Relaxed surfaces of CuSiSbTe (R3m)

Miller indices refer to the conventional cell with roughly a = 4.2 Å, c = 20.6 Å. A slab's termination, or an adsorbate's site, needn't be the most stable one. Unless it was free, the lattice is the bulk crystal's, which may come from another functional.

A (0001) slab (2 Cu, 2 Sb, 2 Si and 2 Te atoms), relaxed in r2SCAN+rVV10 with the first 4 atoms held:
8
Lattice="4.1803 0 0 -2.0901 3.6202 0 0 0 25.414" pbc="T T F"
Te 2.09 1.207 10.748
Cu 0 2.413 11.44
Sb 0 2.413 13.974
Si 0 0 15.073
Sb 0 0 7.09
Si 2.09 1.207 8.217
Te 0 0 17.631
Cu 2.09 1.207 17.609

A (0001) slab (2 Cu, 2 Sb, 2 Si and 2 Te atoms), relaxed in r2SCAN with the first 4 atoms held:
8
Lattice="4.2 0 0 -2.1 3.6373 0 0 0 25.4562" pbc="T T F"
Sb 0 0 5.842
Si 2.1 1.212 6.967
Te 2.1 1.212 9.503
Cu 0 2.425 10.205
Sb 0 2.425 12.758
Si 0 0 13.84
Te 0 0 16.402
Cu 2.1 1.212 16.437

A (0001) slab with H added as an adsorbate (6 Cu, 1 H, 6 Sb, 6 Si and 6 Te atoms), relaxed in r2SCAN with the first 12 atoms held:
25
Lattice="0 7.2747 0 -6.3 3.6373 0 0 0 25.4562" pbc="T T F"
Sb 0 0 5.842
Sb -2.1 3.637 5.842
Sb -4.2 7.275 5.842
Si -2.1 1.212 6.967
Si -4.2 4.85 6.967
Si 0 4.85 6.967
Te -2.1 1.212 9.503
Te -4.2 4.85 9.503
Te 0 4.85 9.503
Cu -4.2 2.425 10.205
Cu 0 2.425 10.205
Cu -2.1 6.062 10.205
Sb -4.351 2.512 12.817
Sb -0.036 2.469 12.751
Sb -2.156 6.071 12.751
Si -2.175 3.651 13.748
Si -4.25 7.332 13.748
Si -0.475 0.274 14.162
H -1.844 1.065 14.453
Cu -2.01 1.16 16.095
Te -2.049 3.608 16.317
Te -4.149 7.245 16.317
Cu -4.158 4.816 16.478
Cu -6.25 8.467 16.478
Te -6.247 3.606 16.738

A (0001) slab with H added as an adsorbate (6 Cu, 1 H, 6 Sb, 6 Si and 6 Te atoms), relaxed in r2SCAN with the first 12 atoms held:
25
Lattice="0 7.2747 0 -6.3 3.6373 0 0 0 25.4562" pbc="T T F"
Sb 0 0 5.842
Sb -2.1 3.637 5.842
Sb -4.2 7.275 5.842
Si -2.1 1.212 6.967
Si -4.2 4.85 6.967
Si 0 4.85 6.967
Te -2.1 1.212 9.503
Te -4.2 4.85 9.503
Te 0 4.85 9.503
Cu -4.2 2.425 10.205
Cu 0 2.425 10.205
Cu -2.1 6.062 10.205
Sb -0.012 2.361 12.739
Sb -4.262 9.721 12.739
Sb -1.989 6.127 12.896
Si -2.127 3.595 13.807
Si -4.25 7.272 13.807
Si -6.128 3.737 14.166
Cu -5.002 4.387 16.12
Te -2.578 3.407 16.313
Te -4.638 6.975 16.313
Cu -0.434 4.663 16.798
Cu -2.479 8.205 16.798
Te -0.456 7.011 17.689
H -0.537 6.965 19.37

A (0001) slab (6 Cu, 6 Sb, 6 Si and 6 Te atoms), relaxed in r2SCAN with the first 12 atoms held:
24
Lattice="0 7.2747 0 -6.3 3.6373 0 0 0 25.4562" pbc="T T F"
Sb 0 0 5.842
Sb -2.1 3.637 5.842
Sb -4.2 7.275 5.842
Si -2.1 1.212 6.967
Si -4.2 4.85 6.967
Si 0 4.85 6.967
Te -2.1 1.212 9.503
Te -4.2 4.85 9.503
Te 0 4.85 9.503
Cu -4.2 2.425 10.205
Cu 0 2.425 10.205
Cu -2.1 6.062 10.205
Sb -4.202 2.426 12.752
Sb -0.002 2.426 12.751
Sb -2.102 6.064 12.751
Si -0.002 0.001 13.834
Si -2.102 3.639 13.834
Si -4.202 7.276 13.834
Cu -2.098 1.211 16.441
Te -6.298 3.636 16.396
Te -2.097 3.635 16.397
Cu -4.197 4.847 16.437
Te -4.197 7.273 16.397
Cu -6.296 8.486 16.437
